Relaxed structures from a DFT study of interstitial C in HfO2 (P21/c)

They can include metastable forms, forms that only their symmetry keeps from distorting, and reference structures, such as a clean host or a free molecule. Many lattices were held, and may come from another functional. Learned potentials proposed many of the starting structures, and made any amorphous part.

A supercell with the defect (1 C, 48 Hf and 96 O atoms, charge +1, net moment 1 μB), relaxed in HSE06:
145
Lattice="-4.2489 10.3633 -5.2169 4.2489 10.3633 5.2169 11.0918 -5.1816 -5.2374" pbc="T T T"
Hf 7.671 5.295 -8.87
O 6.155 6.514 -7.979
O 6.637 3.835 -7.744
O 6.554 9.11 -7.727
O 8.502 11.256 -7.116
O 8.461 0.837 -7.024
O 3.362 6.056 -7.04
O 8.381 5.827 -6.93
Hf 5.08 4.989 -6.739
Hf 5.053 10.141 -6.728
Hf 7.421 7.59 -6.42
Hf 7.301 2.365 -6.309
Hf 2.185 7.553 -6.311
O 9.067 3.383 -6.086
O 9.038 -1.744 -6.045
O 3.903 3.478 -6.012
O -1.194 8.623 -6.032
O 3.883 8.652 -6.022
O 9.007 8.795 -5.926
O 5.743 6.448 -5.36
O 10.843 6.445 -5.37
O 10.953 -3.938 -5.337
O 5.733 1.258 -5.338
O 10.834 1.262 -5.347
O 0.616 6.445 -5.333
O 0.639 11.629 -5.34
O 5.735 11.628 -5.347
O 10.852 11.611 -5.343
O 6.228 3.928 -5.131
O 1.103 9.114 -5.116
O 6.209 9.114 -5.119
O 8.075 6.922 -4.462
O 8.056 12.043 -4.462
O 8.031 1.736 -4.424
O 2.94 6.891 -4.437
O 2.928 12.086 -4.43
Hf 9.741 2.833 -4.163
Hf 4.684 7.968 -4.169
O -2.229 12.291 -4.191
Hf -0.237 13.123 -4.176
Hf 9.744 -2.369 -4.143
Hf 4.657 2.811 -4.144
Hf -0.456 7.988 -4.139
Hf 9.766 8.007 -4.131
Hf 4.658 13.163 -4.144
Hf 9.731 13.155 -4.145
Hf 6.89 5.433 -3.75
Hf 6.86 0.215 -3.712
Hf 11.86 0.281 -3.725
Hf 1.766 5.406 -3.707
Hf 11.989 5.391 -3.708
Hf 1.81 10.538 -3.689
Hf 6.866 10.561 -3.703
Hf 11.992 10.574 -3.697
Hf 6.87 15.755 -3.703
O 8.6 4.339 -3.452
O -1.603 9.574 -3.479
O 8.555 -0.877 -3.436
O 3.467 4.297 -3.402
O 3.5 9.469 -3.406
O 8.577 9.478 -3.372
O 3.475 14.672 -3.416
O 8.581 14.661 -3.414
C -2.351 13.128 -3.057
O 5.294 1.333 -2.728
O 10.39 1.376 -2.74
O 0.191 6.502 -2.722
O 5.315 6.508 -2.742
O 10.438 6.517 -2.735
O 0.253 11.667 -2.733
O 5.307 11.688 -2.733
O 10.421 11.698 -2.734
O 5.301 16.874 -2.729
O 5.777 -1.337 -2.511
O 0.677 3.841 -2.5
O 5.794 3.849 -2.521
O 10.901 3.86 -2.513
O 0.672 9.002 -2.508
O 5.797 9.019 -2.497
O 10.904 9.031 -2.51
O 0.606 14.222 -2.531
O 5.782 14.204 -2.503
O 7.603 0.873 -1.833
O 2.51 6.051 -1.828
O 7.629 6.072 -1.839
O 12.749 6.055 -1.831
O 2.522 11.219 -1.803
O 7.62 11.252 -1.82
O 2.487 16.405 -1.801
O 2.483 0.877 -1.721
Hf 4.231 4.971 -1.553
Hf 4.219 -0.22 -1.534
Hf -0.91 4.965 -1.534
Hf 9.338 4.979 -1.546
Hf -0.896 10.135 -1.523
Hf 4.235 10.136 -1.521
Hf 9.326 10.148 -1.53
Hf 4.223 15.324 -1.532
Hf -0.872 15.379 -1.469
Hf 1.312 2.434 -1.121
Hf 6.478 2.384 -1.131
Hf 11.551 2.38 -1.105
Hf 1.331 7.543 -1.092
Hf 6.451 7.557 -1.096
Hf 11.557 7.551 -1.102
Hf 1.332 12.721 -1.082
Hf 6.447 12.738 -1.086
Hf 1.338 17.927 -1.076
O 3.078 3.453 -0.756
O 8.178 3.461 -0.829
O 13.266 3.465 -0.813
O 3.037 8.635 -0.793
O 8.148 8.659 -0.784
O 3.038 13.819 -0.817
O 4.886 6.437 -0.124
O 9.986 6.439 -0.125
O 4.88 11.618 -0.115
O 0.229 3.938 0.107
O 5.421 3.945 0.095
O 10.473 3.922 0.102
O 0.244 9.107 0.112
O 5.347 9.11 0.125
O 10.468 9.103 0.096
O 0.269 14.292 0.11
O 5.343 14.294 0.105
O 0.223 19.442 0.128
O 2.093 6.82 0.775
O 7.19 6.912 0.799
O 12.305 6.883 0.775
O 2.07 12.074 0.787
O 7.177 12.085 0.816
O 2.055 17.291 0.826
Hf 3.779 7.981 1.076
Hf 8.908 7.997 1.078
Hf 3.785 13.164 1.063
Hf 6.037 5.427 1.52
Hf 6.004 10.581 1.534
O 2.386 4.05 1.816
O 2.609 9.473 1.818
O 7.716 9.503 1.82
O 2.622 14.676 1.8
O 4.424 6.497 2.485
O 4.446 11.707 2.493
O 4.92 9.023 2.734
Hf 3.36 10.145 3.698
